Relaxed point defects in Mg2Te3O8 (C2/c)

Each is one defect in a periodic cell, named by the atoms that it adds and removes. Nearby atoms may have rearranged, and its site needn't be the most stable one. Unless it was free, the lattice is the bulk crystal's, which may come from another functional.

Te in place of one O atom (Mg12O47Te19, charge -2), loosely relaxed in r2SCAN:
78
Lattice="6.3199 -7.8474 -0.0046 6.3199 7.8474 -0.0046 -1.7122 0 11.4892" pbc="T T T"
O 9.547 -2.586 0.304
O 3.284 0.025 0.252
O 9.631 2.647 0.274
Te 7.872 -1.673 0.615
Te 8 3.62 0.639
Te 1.636 0.923 0.767
O 7.529 -3.375 1.548
O 1.245 -0.825 1.482
O 11.26 0.07 1.504
O 7.557 1.936 1.531
O 5.15 -1.969 1.645
Mg 3.184 -1.567 1.687
Mg 9.423 0.928 1.664
O 5.094 3.001 1.683
Mg 3.172 3.621 1.691
O 8.369 -0.784 2.18
O 2.576 1.717 2.202
O 8.672 4.445 2.188
Te 5.773 -3.428 2.715
Te 5.765 6.597 2.689
Te 5.954 1.848 2.87
O 9.425 1.739 3.525
O 3.306 -0.761 3.573
O 3.196 4.419 3.558
Te 6.365 -6.191 3.987
O 6.663 -2.4 4.015
Mg 8.507 -1.644 4.025
O 6.768 3.102 3.976
O 10.395 -0.88 4.089
Mg 2.677 1.057 4.139
Mg 8.687 3.583 4.069
O 4.205 -3.335 4.185
O 4.415 2.024 4.286
Te 10.179 0.828 5.002
Te 3.869 -1.686 5.119
Te 3.926 3.737 5.142
O 2.176 -2.527 5.45
O 8.313 -0.01 5.428
O 2.379 2.709 5.579
O 8.759 -2.642 6.046
O 8.697 2.648 6.041
O 2.49 0.007 6.086
Te 7.137 -3.663 6.36
Te 0.795 -0.886 6.365
Te 7.144 1.599 6.368
O 6.657 -1.961 7.281
Mg 2.227 -3.607 7.415
O 4.156 -2.953 7.391
Mg 8.578 -1.032 7.439
O 0.391 0.702 7.412
O 6.682 3.303 7.365
Mg 2.336 1.639 7.483
O 4.24 2.306 7.475
O 10.566 -0.552 7.558
O 1.312 -1.823 7.922
O 7.684 -4.479 7.961
O 7.714 0.762 7.951
Te 4.981 -7.074 8.644
Te 5.06 -1.818 8.573
Te 5.099 3.463 8.651
O 2.429 -4.487 9.257
O 8.603 -1.846 9.295
O 2.469 0.758 9.287
O 5.826 -3.062 9.738
Mg 7.789 -3.636 9.79
Mg 1.474 -0.969 9.784
Mg 7.812 1.584 9.805
O 5.908 2.265 9.84
O 3.383 -1.932 9.861
O -0.42 -0.283 9.88
O 3.416 3.312 9.942
O 9.693 0.668 9.973
Te 2.994 -3.593 10.799
Te 9.252 -1.034 10.899
Te 2.971 1.642 10.868
O 1.343 -2.67 11.145
O 7.571 -0.076 11.168
O 1.327 2.586 11.159

Te in place of one O atom (Mg12O47Te19, charge -4), loosely relaxed in r2SCAN:
78
Lattice="6.3199 -7.8474 -0.0046 6.3199 7.8474 -0.0046 -1.7122 0 11.4892" pbc="T T T"
O 9.515 -2.567 0.323
O 3.286 0.054 0.288
O 9.639 2.642 0.281
Te 7.846 -1.652 0.605
Te 8.011 3.641 0.59
Te 1.589 0.877 0.9
O 7.465 -3.371 1.508
O 1.304 -0.878 1.505
O 11.127 -0.077 1.512
O 7.544 1.913 1.462
O 5.079 -2.026 1.616
Mg 9.388 0.923 1.631
O 5.117 3.019 1.66
Mg 3.144 3.626 1.682
Mg 3.167 -1.546 1.776
O 8.303 -0.775 2.191
O 8.698 4.427 2.177
O 2.619 1.726 2.253
Te 5.75 -3.421 2.728
Te 5.969 1.793 2.793
Te 5.59 6.304 2.762
O 9.494 1.756 3.48
O 9.308 -3.457 3.555
O 3.371 -0.649 3.644
Te 6.376 -6.428 3.785
O 6.893 2.951 3.93
O 6.582 -2.314 3.965
Mg 8.735 3.587 4.049
Mg 8.429 -1.662 4.088
O 10.337 -0.937 4.082
O 4.192 -3.298 4.171
O 4.528 2.22 4.21
Mg 2.766 1.275 4.277
Te 4.501 4.154 4.722
Te 10.204 0.837 4.97
Te 3.891 -1.656 5.167
O 2.179 -2.511 5.429
O 8.326 0.066 5.362
O 2.272 2.592 5.742
O 8.72 2.66 6.031
O 8.705 -2.521 6.051
O 2.522 -0.043 6.167
Te 7.384 -3.859 6.279
Te 7.15 1.611 6.345
Te 0.798 -0.893 6.359
O 6.613 -1.918 7.311
O 6.675 3.311 7.316
Mg 2.221 -3.594 7.413
O 4.104 -2.868 7.392
O 0.341 0.695 7.386
Mg 8.51 -1.07 7.471
O 10.493 -0.504 7.548
Mg 2.389 1.605 7.509
O 4.371 1.92 7.685
O 1.258 -1.841 7.927
O 7.732 0.792 7.94
O 7.772 -4.474 8.02
Te 5.143 -1.769 8.52
Te 5.025 3.395 8.571
Te 4.966 -7.087 8.665
O 2.486 -4.481 9.235
O 8.577 -1.823 9.336
O 2.323 0.768 9.325
O 5.797 -3.049 9.744
Mg 7.778 -3.616 9.799
Mg 1.431 -0.989 9.809
Mg 7.843 1.613 9.807
O 3.332 -1.885 9.902
O -0.472 -0.357 9.862
O 6.023 2.469 9.877
O 9.693 0.683 10.038
O 3.423 3.291 9.954
Te 3.016 -3.544 10.774
Te 2.906 1.632 10.887
Te 9.255 -1.033 10.961
O 1.299 -2.711 11.106
O 7.541 -0.07 11.156
O 1.321 2.644 11.202

Te in place of one O atom (Mg12O47Te19, charge +3, atomic moments summing to 0.7 μB), loosely relaxed in r2SCAN:
78
Lattice="6.3199 -7.8474 -0.0046 6.3199 7.8474 -0.0046 -1.7122 0 11.4892" pbc="T T T"
O 9.58 -2.587 0.254
O 9.616 2.63 0.299
O 3.242 0 0.41
Te 1.53 0.78 0.412
Te 7.964 -1.581 0.594
Te 7.988 3.613 0.628
O 1.082 -0.911 1.372
O 7.527 -3.204 1.622
Mg 9.357 1 1.617
O 7.536 1.939 1.565
O 5.084 -2.013 1.712
Mg 3.104 -1.62 1.724
O 5.015 2.96 1.7
Mg 3.14 3.699 1.659
O 11.425 0.232 1.792
O 8.606 -0.759 2.164
O 8.569 4.448 2.213
O 1.626 1.666 2.351
Te 5.903 -5.874 2.725
Te 5.876 6.595 2.802
Te 5.912 1.789 2.862
Te 5.962 -3.018 2.982
O 9.849 1.858 3.485
O 3.196 4.464 3.539
O 3.096 -0.755 3.569
Mg 8.733 -1.558 4.028
O 6.785 2.949 4.043
Mg 8.697 3.619 4.047
O 6.736 -1.818 4.141
Mg 2.489 1.054 4.14
O 4.257 1.966 4.143
O 4.277 -3.179 4.184
O 10.724 -0.757 4.203
Te 3.822 3.631 5.112
Te 3.753 -1.56 5.157
Te 10.214 0.948 5.167
O 8.593 0.009 5.377
O 2.195 2.651 5.443
O 2.157 -2.58 5.495
O 2.293 -0.012 6.007
O 8.814 2.523 5.976
O 8.771 -2.682 6.068
Te 7.095 -3.58 6.413
Te 7.113 1.631 6.373
Te 0.72 -1.041 6.463
O 6.704 -1.922 7.338
O 6.725 3.289 7.292
O 4.208 -2.915 7.4
Mg 8.61 -1.023 7.427
O 0.34 0.64 7.398
O 4.189 2.252 7.425
Mg 2.322 -3.65 7.451
O 10.544 -0.354 7.463
Mg 2.261 1.607 7.488
O 7.739 0.766 7.913
O 7.61 -4.506 7.951
O 1.329 -1.891 7.993
Te 5.022 -6.97 8.631
Te 5.049 -1.763 8.619
Te 5.04 3.412 8.614
O 8.723 -1.912 9.241
O 2.471 -4.507 9.285
O 2.39 0.766 9.343
Mg 7.75 -3.665 9.785
O 5.861 -2.958 9.812
Mg 1.55 -1.035 9.811
Mg 7.812 1.598 9.768
O 5.882 2.237 9.792
O 3.404 -1.942 9.903
O -0.36 -0.229 9.921
O 9.751 0.635 9.922
O 3.362 3.299 9.942
Te 3.02 -3.614 10.836
Te 9.287 -1.07 10.792
Te 2.991 1.653 10.887
O 1.361 -2.685 11.192
O 7.68 -0.061 11.164
O 1.283 2.514 11.288

Te in place of one O atom (Mg12O47Te19, charge +1, atomic moments summing to 0.7 μB), loosely relaxed in r2SCAN:
78
Lattice="6.3199 -7.8474 -0.0046 6.3199 7.8474 -0.0046 -1.7122 0 11.4892" pbc="T T T"
O 9.572 -2.579 0.274
O 3.251 0.011 0.33
O 9.607 2.659 0.261
Te 7.91 -1.631 0.567
Te 1.645 0.992 0.624
Te 7.995 3.672 0.592
O 7.523 -3.316 1.53
O 11.118 0.055 1.465
O 7.52 1.988 1.492
O 1.13 -0.693 1.563
Mg 9.325 0.997 1.621
O 5.084 -2.044 1.659
Mg 3.132 -1.55 1.728
O 5.032 2.975 1.662
Mg 3.123 3.631 1.704
O 8.389 -0.745 2.146
O 8.626 4.495 2.163
O 2.274 1.776 2.27
Te 5.827 -3.372 2.733
Te 5.971 1.867 2.847
Te 5.762 6.961 2.76
O 9.451 1.803 3.497
O 3.27 4.492 3.526
O 3.294 -0.795 3.611
Te 6.447 -6.416 4.01
O 6.703 -2.359 4.03
Mg 8.564 -1.627 3.976
O 6.767 3.119 3.97
Mg 8.661 3.647 4.007
O 10.449 -0.734 4.14
O 4.239 -3.364 4.184
Mg 2.806 1.014 4.208
O 4.438 2.048 4.251
Te 9.975 0.941 5.079
Te 3.92 3.748 5.119
Te 3.905 -1.727 5.152
O 8.344 -0.011 5.409
O 2.203 -2.57 5.482
O 2.36 2.691 5.491
O 8.762 -2.645 6.028
O 8.689 2.543 6.019
O 2.523 -0.024 6.146
Te 7.139 -3.635 6.378
Te 0.845 -0.934 6.435
Te 7.002 1.673 6.415
O 6.654 -1.965 7.252
O 6.683 3.358 7.337
Mg 2.259 -3.615 7.43
O 4.164 -2.949 7.378
Mg 8.556 -1.003 7.411
O 0.392 0.711 7.373
O 10.525 -0.393 7.459
Mg 2.352 1.631 7.495
O 4.254 2.312 7.47
O 7.708 -4.478 7.947
O 7.615 0.771 7.933
O 1.309 -1.854 7.986
Te 4.994 -6.997 8.624
Te 5.044 -1.813 8.587
Te 5.047 3.503 8.663
O 2.437 -4.491 9.248
O 8.619 -1.878 9.215
O 2.463 0.773 9.32
O 5.823 -3.066 9.729
Mg 7.763 -3.648 9.78
Mg 1.487 -0.966 9.813
Mg 7.787 1.603 9.786
O 5.886 2.317 9.832
O 3.389 -1.929 9.865
O -0.405 -0.206 9.882
O 9.681 0.674 9.896
O 3.387 3.326 9.963
Te 2.993 -3.596 10.79
Te 9.239 -1.035 10.78
Te 3.02 1.651 10.882
O 1.338 -2.664 11.131
O 7.574 -0.085 11.093
O 1.317 2.535 11.213

Te in place of one O atom (Mg12O47Te19, charge +5, atomic moments summing to 0.6 μB), loosely relaxed in r2SCAN:
78
Lattice="6.3199 -7.8474 -0.0046 6.3199 7.8474 -0.0046 -1.7122 0 11.4892" pbc="T T T"
O 3.222 0.162 0.239
O 9.638 2.701 0.307
O 9.48 -2.537 0.377
Te 8.018 3.677 0.645
Te 1.509 0.944 0.72
Te 7.779 -1.602 0.795
O 7.505 1.963 1.508
O 4.908 2.622 1.455
O 1.211 -0.728 1.56
O 7.507 -3.301 1.703
Mg 3.198 -1.582 1.716
O 11.339 0.249 1.687
Mg 9.416 1.026 1.7
Mg 3.063 3.641 1.722
O 5.169 -2.132 1.872
O 2.146 1.897 2.182
O 8.595 4.504 2.211
O 8.369 -0.713 2.319
Te 5.802 -3.541 2.904
Te 5.975 1.672 2.854
Te 5.887 6.97 2.939
O 3.252 -0.732 3.518
O 9.599 1.899 3.502
O 3.442 4.538 3.456
O 6.681 3.004 3.932
O 0.412 0.373 4.04
Mg 2.35 1.024 3.985
O 4.294 1.938 4.016
Mg 8.619 3.67 4.045
Mg 8.711 -1.632 4.079
O 4.228 -3.307 4.221
O 10.571 -0.67 4.161
O 6.853 -2.63 4.285
Te 10.207 1.037 5.025
Te 4.01 3.615 4.967
Te 3.855 -1.576 5.08
O 2.128 -2.458 5.45
O 8.539 0.098 5.434
O 2.347 2.691 5.363
O 8.819 -2.682 6.006
O 2.532 -0.028 6.005
O 8.781 2.622 5.992
Te 7.156 -3.594 6.179
Te 0.869 -0.922 6.382
Te 7.277 1.525 6.411
Mg 2.675 1.613 7.1
O 6.723 -2.011 7.238
O 0.564 1.06 7.179
O 4.174 -2.89 7.327
O 6.811 3.345 7.339
Mg 2.324 -3.57 7.444
O 4.491 2.108 7.4
Mg 8.572 -1.228 7.472
O 10.501 -0.812 7.52
O 1.356 -1.767 7.97
O 8.007 0.771 7.992
O 1.727 3.351 8.078
Te 10.668 0.708 8.522
Te 5.272 3.391 8.481
Te 5.026 -1.786 8.555
Te 0.608 1.933 8.935
O 2.233 0.924 9.186
O 2.477 -4.478 9.293
O 8.716 -1.8 9.433
O -0.397 0.065 9.534
O 5.777 -3.064 9.694
Mg 1.49 -1.011 9.823
O 5.943 2.289 9.804
Mg 7.682 -3.341 9.89
O 3.406 -1.869 9.859
Mg 7.804 1.614 9.934
O 9.672 0.656 10.152
Te 3.033 -3.552 10.815
O 1.502 2.734 10.938
Te 9.174 -1.068 11.119
Te 3.157 1.689 11.078
O 1.386 -2.597 11.2
O 7.575 -0.037 11.322

Te in place of one O atom (Mg12O47Te19, charge -1, atomic moments summing to 0.6 μB), loosely relaxed in r2SCAN:
78
Lattice="6.3199 -7.8474 -0.0046 6.3199 7.8474 -0.0046 -1.7122 0 11.4892" pbc="T T T"
O 9.558 -2.597 0.299
O 3.287 -0.006 0.263
O 9.621 2.642 0.268
Te 7.885 -1.68 0.606
Te 7.999 3.631 0.625
Te 1.679 0.948 0.725
O 7.528 -3.375 1.543
O 1.219 -0.769 1.54
O 11.199 0.087 1.482
O 7.548 1.946 1.519
O 5.127 -2.025 1.664
Mg 3.168 -1.575 1.705
Mg 9.38 0.947 1.655
O 5.104 3.042 1.673
Mg 3.173 3.624 1.693
O 8.381 -0.789 2.173
O 2.569 1.727 2.196
O 8.658 4.451 2.183
Te 5.793 -3.433 2.733
Te 5.761 6.788 2.739
Te 5.952 1.867 2.852
O 9.438 1.752 3.529
O 3.235 4.445 3.545
O 3.31 -0.775 3.584
Te 6.394 -6.374 4.017
O 6.691 -2.418 4.029
Mg 8.529 -1.65 4.015
O 6.773 3.096 3.978
O 10.409 -0.834 4.128
Mg 2.719 1.051 4.134
Mg 8.683 3.597 4.055
O 4.224 -3.348 4.188
O 4.426 2.035 4.276
Te 3.877 -1.697 5.133
Te 10.085 0.86 5.061
Te 3.928 3.74 5.138
O 8.308 -0.015 5.417
O 2.186 -2.543 5.453
O 2.375 2.704 5.547
O 8.757 -2.645 6.039
O 8.673 2.622 6.035
O 2.509 -0.011 6.111
Te 7.141 -3.664 6.365
Te 0.813 -0.902 6.393
Te 7.085 1.626 6.385
O 6.655 -1.977 7.268
Mg 2.237 -3.616 7.417
O 4.159 -2.963 7.389
Mg 8.565 -1.028 7.43
O 0.402 0.694 7.424
O 6.676 3.32 7.36
O 10.559 -0.527 7.541
Mg 2.349 1.631 7.482
O 4.241 2.323 7.471
O 1.325 -1.838 7.946
O 7.678 0.761 7.942
O 7.699 -4.486 7.956
Te 4.993 -7.067 8.641
Te 5.054 -1.828 8.579
Te 5.086 3.486 8.653
O 2.428 -4.498 9.251
O 8.602 -1.862 9.269
O 2.491 0.753 9.293
O 5.829 -3.071 9.739
Mg 7.781 -3.65 9.785
Mg 1.487 -0.977 9.793
Mg 7.795 1.584 9.796
O 5.896 2.283 9.835
O 3.391 -1.945 9.869
O -0.417 -0.275 9.89
O 9.682 0.662 9.948
O 3.41 3.321 9.948
Te 2.992 -3.612 10.796
Te 9.243 -1.036 10.852
Te 3.002 1.646 10.86
O 1.343 -2.681 11.144
O 7.565 -0.089 11.139
O 1.332 2.555 11.159

Te in place of one O atom (Mg12O47Te19, charge -3, atomic moments summing to 0.6 μB), loosely relaxed in r2SCAN:
78
Lattice="6.3199 -7.8474 -0.0046 6.3199 7.8474 -0.0046 -1.7122 0 11.4892" pbc="T T T"
O 3.386 0.03 0.208
O 9.533 -2.572 0.316
O 9.649 2.647 0.277
Te 7.885 -1.613 0.622
Te 8.018 3.636 0.634
Te 1.682 0.839 0.673
O 1.324 -0.856 1.401
O 7.485 -3.344 1.506
O 11.11 -0.144 1.503
O 7.575 1.95 1.537
Mg 3.098 3.56 1.647
O 5.139 -1.993 1.663
Mg 3.189 -1.574 1.704
O 5.052 2.988 1.66
Mg 9.427 0.961 1.775
O 8.352 -0.743 2.212
O 2.53 1.661 2.173
O 8.713 4.444 2.182
Te 5.82 -3.382 2.754
Te 5.593 6.443 2.786
Te 5.943 1.867 2.859
O 2.987 4.265 3.52
O 3.327 -0.749 3.593
O 9.559 1.87 3.577
Te 6.423 -6.493 3.702
O 6.74 3.171 3.904
O 6.681 -2.326 4.036
Mg 8.539 -1.51 4.109
O 10.532 -1.345 4.085
Mg 2.724 1.058 4.142
Mg 8.672 3.603 4.072
O 4.219 -3.283 4.183
O 4.426 2.018 4.273
Te 3.877 -1.669 5.147
Te 3.865 3.764 5.079
Te 10.582 1.437 5.198
O 2.182 -2.521 5.463
O 8.081 -0.082 5.544
O 2.365 2.662 5.582
O 8.748 -2.668 6.047
O 8.615 2.634 6.019
O 2.483 0.005 6.096
Te 7.117 -3.685 6.341
Te 7.146 1.446 6.305
Te 0.8 -0.904 6.388
O 6.625 -2.015 7.267
Mg 2.187 -3.646 7.399
O 4.126 -2.955 7.399
Mg 8.579 -1.011 7.413
O 0.359 0.725 7.356
O 6.656 3.397 7.388
Mg 2.362 1.666 7.469
O 4.234 2.372 7.496
O 10.561 -0.571 7.656
O 1.343 -1.795 7.949
O 7.643 -4.49 7.951
O 7.682 0.762 7.979
Te 5.054 -1.837 8.579
Te 5.153 3.556 8.599
Te 4.981 -7.065 8.673
O 2.466 -4.506 9.253
O 8.525 -1.818 9.279
O 2.489 0.794 9.26
Mg 7.777 -3.634 9.779
O 5.808 -3.079 9.753
Mg 1.546 -0.947 9.796
Mg 7.787 1.588 9.804
O 3.406 -1.936 9.879
O -0.357 -0.262 9.881
O 5.921 2.372 9.859
O 9.706 0.68 10.033
O 3.376 3.386 9.953
Te 3.01 -3.617 10.801
Te 3.011 1.71 10.831
Te 9.237 -1.055 10.889
O 1.364 -2.683 11.125
O 7.55 -0.079 11.156
O 1.327 2.587 11.158

Te in place of one O atom (Mg12O47Te19, charge -5, atomic moments summing to 0.6 μB), loosely relaxed in r2SCAN:
78
Lattice="6.3199 -7.8474 -0.0046 6.3199 7.8474 -0.0046 -1.7122 0 11.4892" pbc="T T T"
O 9.587 2.636 0.212
O 3.328 0.071 0.274
O 9.533 -2.563 0.359
Te 7.911 -1.591 0.586
Te 8.009 3.667 0.627
Te 1.589 0.819 0.913
O 11.161 0.285 1.036
O 7.463 -3.378 1.524
O 1.416 -0.955 1.479
O 7.526 1.918 1.47
O 5.105 -2.141 1.635
Mg 9.429 0.97 1.607
Mg 3.098 3.615 1.64
O 5.073 2.978 1.65
Mg 3.243 -1.583 1.792
O 2.572 -3.522 2.174
O 8.386 -0.744 2.197
O 2.592 1.723 2.261
Te 5.852 -3.455 2.756
Te 5.95 1.774 2.786
Te 6.118 5.708 2.984
O 9.272 -3.414 3.502
O 9.529 1.686 3.513
O 3.449 -0.666 3.647
Te 6.356 -6.907 3.698
O 6.927 2.868 3.938
O 6.605 -2.275 3.976
Mg 8.434 -1.607 4.107
Mg 8.778 3.54 4.068
O 4.248 -3.328 4.224
O 4.496 2.263 4.198
Mg 2.74 1.269 4.278
O 10.28 -1.009 4.469
Te 4.426 4.22 4.671
Te 10.161 0.768 5.062
Te 3.937 -1.671 5.188
O 8.229 0.128 5.443
O 2.236 -2.512 5.472
O 2.175 2.61 5.687
O 8.65 -2.544 6.069
O 8.656 2.689 6.06
O 2.547 -0.028 6.162
Te 7.307 -3.841 6.303
Te 7.073 1.658 6.35
Te 0.822 -0.903 6.357
O 6.577 -1.926 7.313
O 0.343 0.709 7.338
O 6.619 3.392 7.32
Mg 2.204 -3.573 7.417
O 4.104 -2.877 7.436
Mg 8.465 -1.041 7.498
O 10.475 -0.458 7.498
Mg 2.35 1.628 7.48
O 4.305 2.055 7.629
O 7.614 0.821 7.949
O 7.727 -4.469 8.026
O 1.301 -1.808 7.957
Te 4.944 -7.041 8.626
Te 5.128 -1.766 8.56
Te 4.987 3.483 8.576
O 2.441 -4.468 9.22
O 8.572 -1.772 9.332
O 2.336 0.785 9.301
Mg 7.813 -3.543 9.809
O 5.809 -3.033 9.775
Mg 1.437 -0.963 9.815
O -0.475 -0.296 9.834
Mg 7.765 1.615 9.797
O 3.342 -1.891 9.934
O 9.654 0.725 9.891
O 5.959 2.517 9.864
O 3.396 3.335 9.945
Te 2.989 -3.572 10.769
Te 2.9 1.66 10.867
Te 9.318 -0.904 11.004
O 1.298 -2.693 11.112
O 7.404 -0.115 11.08
O 1.312 2.658 11.184

Te in place of one Mg atom (Mg11O48Te19, charge +4), loosely relaxed in r2SCAN:
78
Lattice="6.3199 -7.8474 -0.0046 6.3199 7.8474 -0.0046 -1.7122 0 11.4892" pbc="T T T"
O 9.609 2.669 0.239
O 9.572 -2.597 0.282
O 3.316 0.024 0.34
Te 1.64 0.915 0.487
Te 8.002 3.674 0.595
Te 7.951 -1.621 0.674
O 1.22 -0.709 1.506
O 7.582 1.939 1.516
O 7.57 -3.319 1.628
Mg 3.177 -1.615 1.661
O 11.399 0.352 1.656
Mg 9.485 1.019 1.653
O 5.067 2.914 1.688
Mg 3.189 3.635 1.682
O 5.098 -2.197 1.79
O 8.546 -0.748 2.214
O 8.562 4.481 2.19
O 2.302 1.777 2.371
Te 6.05 1.736 2.742
Te 5.905 7.01 2.792
Te 5.953 -3.443 2.869
O 9.547 1.865 3.507
O 3.362 4.479 3.527
O 3.153 -0.702 3.565
Mg 8.686 -1.605 4.03
O 0.538 0.462 4.003
O 6.673 2.931 4.025
Mg 8.594 3.627 4.035
O 6.777 -2.325 4.131
Te 2.41 0.966 4.089
O 10.725 -0.614 4.153
O 4.222 -3.337 4.287
O 4.181 1.721 4.323
Te 10.138 1.048 5.07
Te 3.823 3.632 5.123
O 2.063 2.6 5.154
Te 3.886 -1.798 5.313
O 2.128 -2.511 5.491
O 8.603 -0.033 5.452
O 2.331 0.129 5.95
O 8.777 -2.825 6.022
O 8.715 2.565 6.002
Te 6.994 -3.562 6.387
Te 7.083 1.596 6.389
Te 0.632 -0.935 6.473
O 6.669 -1.882 7.228
O 4.104 -2.774 7.281
O 4.057 2.392 7.335
O 6.625 3.279 7.27
Mg 2.18 -3.63 7.43
Mg 8.656 -1.013 7.431
O 0.361 0.711 7.421
O 10.662 -0.498 7.588
Mg 2.218 1.641 7.584
O 7.599 -4.468 7.91
O 7.73 0.756 7.931
O 1.283 -1.81 7.971
Te 5.022 -1.727 8.647
Te 4.985 3.461 8.589
Te 4.956 -6.955 8.674
O 2.412 -4.493 9.238
O 8.63 -1.88 9.25
O 2.481 0.739 9.322
O 5.798 -3.05 9.678
O 5.797 2.22 9.722
Mg 7.739 -3.656 9.771
O 3.387 -1.959 9.836
Mg 1.534 -0.985 9.828
Mg 7.744 1.59 9.772
O 9.699 0.657 9.927
O 3.343 3.31 9.899
O -0.334 -0.06 10.017
Te 2.998 -3.649 10.797
Te 9.237 -1.058 10.811
Te 3.046 1.649 10.864
O 1.367 -2.662 11.175
O 7.626 -0.068 11.189
O 1.335 2.519 11.238

Te in place of one Mg atom (Mg11O48Te19, charge +2), loosely relaxed in r2SCAN:
78
Lattice="6.3199 -7.8474 -0.0046 6.3199 7.8474 -0.0046 -1.7122 0 11.4892" pbc="T T T"
O 9.559 -2.599 0.296
O 3.276 -0.022 0.263
O 9.608 2.652 0.275
Te 1.593 0.86 0.427
Te 7.918 -1.644 0.643
Te 7.989 3.641 0.607
O 1.163 -0.765 1.434
O 7.53 1.951 1.543
O 7.525 -3.325 1.598
Mg 3.136 -1.629 1.641
O 11.314 0.311 1.588
Mg 9.42 1.01 1.64
O 5.055 -2.222 1.738
O 5.049 3.008 1.705
Mg 3.137 3.63 1.683
O 2.314 1.712 2.128
O 8.494 -0.757 2.184
O 8.559 4.475 2.192
Te 5.744 6.862 2.682
Te 5.962 1.824 2.819
Te 5.902 -3.415 2.889
O 3.199 -0.692 3.535
O 9.572 1.857 3.487
O 3.189 4.432 3.577
O 0.383 0.122 3.884
Mg 8.618 -1.599 4.028
Te 2.306 0.991 3.952
O 6.728 3 4.042
Mg 8.65 3.63 4.04
O 6.72 -2.25 4.088
O 10.559 -0.727 4.079
O 4.224 -3.286 4.239
O 4.211 1.94 4.244
Te 10.153 0.971 5.024
Te 3.852 3.713 5.181
Te 3.867 -1.718 5.285
O 8.535 0.029 5.416
O 2.162 -2.557 5.47
O 2.241 2.797 5.671
O 8.774 2.566 6.02
O 8.788 -2.618 6.09
O 2.416 -0.081 6.181
Te 7.133 -3.598 6.434
Te 7.118 1.633 6.39
Te 0.725 -0.992 6.492
O 4.121 -2.751 7.297
O 6.674 -1.893 7.304
O 6.707 3.306 7.314
Mg 2.253 -3.632 7.45
Mg 8.625 -0.994 7.442
O 0.362 0.703 7.389
O 4.214 2.336 7.43
O 10.586 -0.417 7.514
Mg 2.301 1.649 7.521
O 7.722 0.773 7.939
O 7.631 -4.466 8.016
O 1.266 -1.895 8.026
Te 5 -6.956 8.619
Te 5.07 -1.717 8.622
Te 5.072 3.473 8.635
O 2.472 -4.498 9.257
O 8.67 -1.874 9.258
O 2.493 0.748 9.297
O 5.821 -3.014 9.722
Mg 7.765 -3.636 9.816
Mg 1.543 -1 9.811
Mg 7.8 1.603 9.785
O 5.887 2.265 9.803
O 3.409 -1.947 9.87
O -0.36 -0.159 9.912
O 9.719 0.67 9.927
O 3.406 3.327 9.938
Te 3.02 -3.621 10.817
Te 9.249 -1.018 10.812
Te 3.022 1.658 10.846
O 7.605 -0.07 11.146
O 1.362 -2.685 11.163
O 1.321 2.526 11.174

Te in place of one Mg atom (Mg11O48Te19, charge +3, atomic moments summing to 0.9 μB), loosely relaxed in r2SCAN:
78
Lattice="6.3199 -7.8474 -0.0046 6.3199 7.8474 -0.0046 -1.7122 0 11.4892" pbc="T T T"
O 9.569 -2.591 0.288
O 3.296 0.007 0.306
O 9.612 2.663 0.257
Te 1.62 0.899 0.474
Te 7.996 3.656 0.595
Te 7.933 -1.629 0.654
O 1.2 -0.721 1.501
O 7.558 1.94 1.52
O 7.553 -3.32 1.609
O 11.357 0.34 1.627
Mg 9.456 1.017 1.647
Mg 3.16 -1.622 1.651
O 5.063 2.966 1.692
Mg 3.169 3.641 1.683
O 5.08 -2.221 1.761
O 8.519 -0.752 2.199
O 2.305 1.769 2.234
O 8.561 4.477 2.188
Te 6.01 1.776 2.766
Te 5.828 6.955 2.753
Te 5.935 -3.443 2.872
O 9.554 1.856 3.502
O 3.225 -0.72 3.552
O 3.269 4.448 3.562
Mg 8.653 -1.602 4.028
O 0.434 0.307 3.973
Te 2.385 0.969 4.025
O 6.699 2.962 4.025
Mg 8.62 3.627 4.033
O 6.752 -2.299 4.106
O 10.628 -0.677 4.122
O 4.236 -3.335 4.257
O 4.203 1.853 4.277
Te 10.147 1.009 5.058
Te 3.846 3.689 5.172
Te 3.891 -1.78 5.286
O 8.557 0.001 5.431
O 2.166 2.682 5.45
O 2.152 -2.542 5.468
O 8.738 2.561 6.014
O 8.774 -2.717 6.072
O 2.359 0.008 6.057
Te 7.045 -3.571 6.411
Te 7.094 1.613 6.393
Te 0.67 -0.975 6.478
O 4.112 -2.775 7.296
O 6.658 -1.882 7.265
O 6.664 3.296 7.293
Mg 2.219 -3.632 7.439
Mg 8.636 -1.008 7.434
O 0.352 0.701 7.395
O 4.127 2.381 7.381
O 10.611 -0.459 7.542
Mg 2.248 1.65 7.526
O 7.715 0.759 7.937
O 7.614 -4.464 7.953
O 1.286 -1.852 7.994
Te 4.98 -6.972 8.646
Te 5.035 -1.735 8.635
Te 5.028 3.476 8.614
O 2.445 -4.495 9.247
O 8.649 -1.877 9.255
O 2.481 0.751 9.296
O 5.812 -3.033 9.705
Mg 7.753 -3.647 9.792
Mg 1.533 -0.987 9.816
Mg 7.773 1.599 9.779
O 5.843 2.252 9.764
O 3.396 -1.947 9.861
O 9.706 0.668 9.927
O 3.375 3.323 9.917
O -0.35 -0.119 9.96
Te 3.011 -3.633 10.806
Te 9.249 -1.033 10.81
Te 3.031 1.652 10.846
O 1.364 -2.671 11.169
O 7.617 -0.068 11.167
O 1.329 2.525 11.202
